Relaxed crystal structures

Ga9As8N (P1), relaxed in r2SCAN:
{"group": "P1", "cell": {"a": 8.738, "b": 9.577, "c": 15.166, "alpha": 102.21, "beta": 93.15, "gamma": 111.44}, "sites": [["Ga", "1a", 0, 0, 0], ["Ga", "1a", 0.0046, 0.6582, 0.8853], ["Ga", "1a", 0.0896, 0.2882, 0.7372], ["Ga", "1a", 0.1205, 0.9049, 0.5802], ["Ga", "1a", 0.1643, 0.5388, 0.4265], ["Ga", "1a", 0.1877, 0.1665, 0.278], ["Ga", "1a", 0.2261, 0.8054, 0.1299], ["Ga", "1a", 0.2573, 0.0235, 0.8476], ["Ga", "1a", 0.294, 0.4327, 0.9996], ["Ga", "1a", 0.3456, 0.682, 0.6967], ["Ga", "1a", 0.3835, 0.311, 0.5454], ["Ga", "1a", 0.4175, 0.9386, 0.3897], ["Ga", "1a", 0.4638, 0.5593, 0.2158], ["Ga", "1a", 0.4854, 0.2445, 0.0929], ["Ga", "1a", 0.5207, 0.8473, 0.9508], ["Ga", "1a", 0.591, 0.4618, 0.8207], ["Ga", "1a", 0.6028, 0.0892, 0.6613], ["Ga", "1a", 0.6372, 0.7217, 0.506], ["Ga", "1a", 0.6751, 0.3519, 0.3544], ["Ga", "1a", 0.708, 0.9842, 0.2006], ["Ga", "1a", 0.7164, 0.5787, 0.044], ["Ga", "1a", 0.7902, 0.2898, 0.9124], ["Ga", "1a", 0.8506, 0.8737, 0.7852], ["Ga", "1a", 0.8656, 0.5009, 0.6165], ["Ga", "1a", 0.8986, 0.1303, 0.4706], ["Ga", "1a", 0.9281, 0.7557, 0.3127], ["Ga", "1a", 0.9719, 0.387, 0.1681], ["As", "1a", 0.0083, 0.2695, 0.017], ["As", "1a", 0.0762, 0.5372, 0.7386], ["As", "1a", 0.1216, 0.1606, 0.5854], ["As", "1a", 0.1532, 0.7872, 0.4273], ["As", "1a", 0.2053, 0.4217, 0.2744], ["As", "1a", 0.2256, 0.0581, 0.1243], ["As", "1a", 0.2558, 0.6754, 0.9831], ["As", "1a", 0.3109, 0.2982, 0.8475], ["As", "1a", 0.3348, 0.9309, 0.6985], ["As", "1a", 0.3773, 0.5612, 0.5443], ["As", "1a", 0.4137, 0.1907, 0.3911], ["As", "1a", 0.4494, 0.8161, 0.2366], ["As", "1a", 0.5229, 0.1032, 0.9482], ["As", "1a", 0.574, 0.7101, 0.8096], ["As", "1a", 0.6096, 0.3445, 0.662], ["As", "1a", 0.6349, 0.9725, 0.508], ["As", "1a", 0.6669, 0.5995, 0.35], ["As", "1a", 0.703, 0.238, 0.2014], ["As", "1a", 0.7428, 0.8476, 0.0523], ["As", "1a", 0.8306, 0.1243, 0.7749], ["As", "1a", 0.8618, 0.7545, 0.6235], ["As", "1a", 0.9011, 0.3813, 0.4655], ["As", "1a", 0.9273, 0.0107, 0.3174], ["As", "1a", 0.957, 0.633, 0.1599], ["N", "1a", 0.0321, 0.8857, 0.8789], ["N", "1a", 0.4928, 0.4577, 0.0885], ["N", "1a", 0.7791, 0.4998, 0.917]]}

KGaTe2 (Fdd2), relaxed in r2SCAN:
{"group": "Fdd2", "cell": {"a": 11.451, "b": 10.441, "c": 9.813}, "sites": [["K", "8a", 0, 0, 0], ["Ga", "8a", 0, 0, 0.4412], ["Te", "16b", 0.2954, 0.9635, 0.0587]]}

GaAlP2 (P-4m2), relaxed in r2SCAN:
{"group": "P-4m2", "cell": {"a": 3.867, "c": 5.464}, "sites": [["Ga", "1a", 0, 0, 0], ["Al", "1c", 0.5, 0.5, 0.5], ["P", "2g", 0, 0.5, 0.2501]]}
